Relaxed structures from a DFT study of C on N's site next to interstitial H in Si3N4 (P63/m); on the N site with 3 Si at a mean 1.74 Å

They can include metastable forms, forms that only their symmetry keeps from distorting, and reference structures, such as a clean host or a free molecule. Many lattices were held, and may come from another functional. Learned potentials proposed many of the starting structures, and made any amorphous part.

A supercell with the defect (1 C, 1 H, 95 N and 72 Si atoms, charge -1, net moment 1 μB), relaxed in HSE06:
169
Lattice="0 -13.173 0 11.4082 -6.5865 0 -3.8027 6.5865 11.6245" pbc="T T T"
N 8.616 -15.341 0.712
Si 5.407 -14.704 0.722
Si 10.02 -14.324 0.715
N 5.24 -12.983 0.722
N 1.367 -11.223 0.7
N 8.987 -11.19 0.718
Si -0.21 -10.493 0.722
Si 7.394 -10.496 0.73
N -0.009 -8.774 0.709
N 7.601 -8.782 0.737
Si 1.577 -8.08 0.704
Si 9.192 -8.104 0.73
N 1.381 -6.357 0.712
N 9.026 -6.378 0.727
N 5.175 -4.631 0.734
Si 3.595 -3.923 0.726
N 1.032 -2.183 0.718
N 3.82 -2.214 0.712
Si 2.444 -1.173 0.713
N 4.786 -8.77 0.79
Si 6.189 -7.765 0.755
Si 2.245 -11.683 2.137
N 3.824 -11.014 2.136
N 2.394 -8.502 2.145
N 10.335 -17.527 2.161
Si 7.823 -15.845 2.172
N 6.235 -15.152 2.178
N 2.437 -13.417 2.161
N 9.985 -13.364 2.165
Si 5.201 -12.028 2.176
Si 9.82 -11.638 2.172
N 6.61 -11.013 2.184
N 10.06 -8.537 2.174
N 6.249 -6.778 2.181
Si 1.377 -5.431 2.179
Si 8.976 -5.421 2.172
Si 6.017 -5.069 2.183
N 0.004 -4.381 2.177
N 2.785 -4.415 2.18
N 7.599 -4.382 2.184
Si 0.229 -2.669 2.178
Si 3.938 -9.285 2.335
N 8.624 -15.333 3.628
Si 5.406 -14.7 3.632
Si 10.017 -14.295 3.627
N 5.234 -12.979 3.634
C 1.248 -11.396 3.636
N 8.995 -11.193 3.629
Si 7.407 -10.488 3.632
Si -0.285 -10.422 3.633
N 7.667 -8.778 3.635
N -0.014 -8.737 3.631
N 4.944 -8.734 3.634
Si 1.605 -8.11 3.633
Si 9.24 -8.093 3.635
Si 6.307 -7.717 3.636
N 1.401 -6.371 3.634
N 9.041 -6.366 3.633
N 5.175 -4.631 3.635
Si 3.596 -3.925 3.636
N 1.032 -2.168 3.638
N 3.82 -2.214 3.635
Si 2.453 -1.164 3.638
H 0.673 0.828 3.636
Si 3.939 -9.286 4.934
Si 5.202 -12.028 5.091
Si 2.245 -11.685 5.136
N 3.824 -11.015 5.134
N 6.61 -11.012 5.08
N 2.395 -8.503 5.119
N -1.422 -6.777 5.088
N 6.247 -6.778 5.091
Si 1.377 -5.431 5.089
Si 8.976 -5.42 5.092
Si -1.588 -5.051 5.085
Si 6.017 -5.068 5.088
N 0.004 -4.381 5.089
N 2.785 -4.415 5.091
N 7.598 -4.382 5.08
Si 0.229 -2.669 5.099
Si 7.822 -2.671 5.083
N 6.234 -1.979 5.088
N -1.348 -1.949 5.095
N 2.436 -0.245 5.115
N -1.073 2.233 5.105
N 8.617 -15.337 6.54
N 5.241 -12.983 6.546
N 8.986 -11.188 6.538
Si -0.208 -10.494 6.542
Si 7.393 -10.494 6.534
N 4.787 -8.772 6.479
N 7.601 -8.78 6.533
Si 9.193 -8.103 6.538
Si 6.188 -7.764 6.518
Si -1.384 -7.737 6.536
N 9.024 -6.376 6.537
N 5.175 -4.629 6.538
Si 3.594 -3.924 6.545
Si 5.405 -1.531 6.545
N 1.368 -11.226 6.573
N -0.007 -8.775 6.551
Si 1.579 -8.08 6.561
N 1.382 -6.358 6.555
N 1.03 -2.184 6.562
N 3.818 -2.214 6.558
Si 2.441 -1.175 6.564
Si 4.013 -9.262 7.943
Si 5.183 -12.021 7.989
N 3.801 -10.984 8.002
N 6.587 -10.999 7.986
N 2.424 -8.554 7.997
N -1.412 -6.788 7.989
N 6.184 -6.804 7.978
Si 1.371 -5.422 8.005
Si -1.594 -5.061 7.988
Si 6.014 -5.08 7.986
N -0.007 -4.382 8.006
N 2.783 -4.414 7.999
N 7.605 -4.396 7.984
Si 0.209 -2.67 8.016
Si 7.818 -2.68 7.991
N -1.375 -1.961 7.991
N 6.232 -1.983 8.001
N 2.404 -0.219 8.014
Si -2.418 1.156 7.989
Si 2.213 1.509 8.015
N -1.02 2.179 7.998
Si 7.391 -10.496 9.439
N 0.003 -8.785 9.443
N 4.818 -8.772 9.422
N 7.603 -8.781 9.437
Si 1.596 -8.108 9.446
Si -1.376 -7.743 9.437
Si 6.215 -7.747 9.431
N -2.434 -4.62 9.436
N 5.176 -4.62 9.437
Si 3.591 -3.915 9.45
Si -2.213 -1.518 9.442
Si 5.394 -1.523 9.449
N -2.399 0.209 9.441
N 5.218 0.202 9.445
Si -0.207 2.672 9.448
N -2.783 4.412 9.442
N 1.407 -6.381 9.451
N 1.013 -2.179 9.474
N 3.804 -2.2 9.457
Si 2.418 -1.165 9.469
N 1.373 1.956 9.464
Si 5.188 -12.02 10.897
N 3.803 -10.987 10.903
N 6.584 -10.993 10.891
Si 4.017 -9.27 10.878
N 2.432 -8.569 10.891
N -1.399 -6.799 10.889
N 6.187 -6.791 10.884
Si 1.378 -5.433 10.905
Si -1.591 -5.071 10.883
Si 6.011 -5.065 10.889
N -0.003 -4.394 10.895
N 2.786 -4.415 10.901
N 7.599 -4.382 10.882
Si 7.815 -2.669 10.895
N -1.382 -1.965 10.891
N 6.231 -1.964 10.903
N 2.387 -0.221 10.92
Si -2.431 1.166 10.888
Si 2.213 1.503 10.912
N -1.02 2.174 10.897
Si 0.208 -2.671 10.95
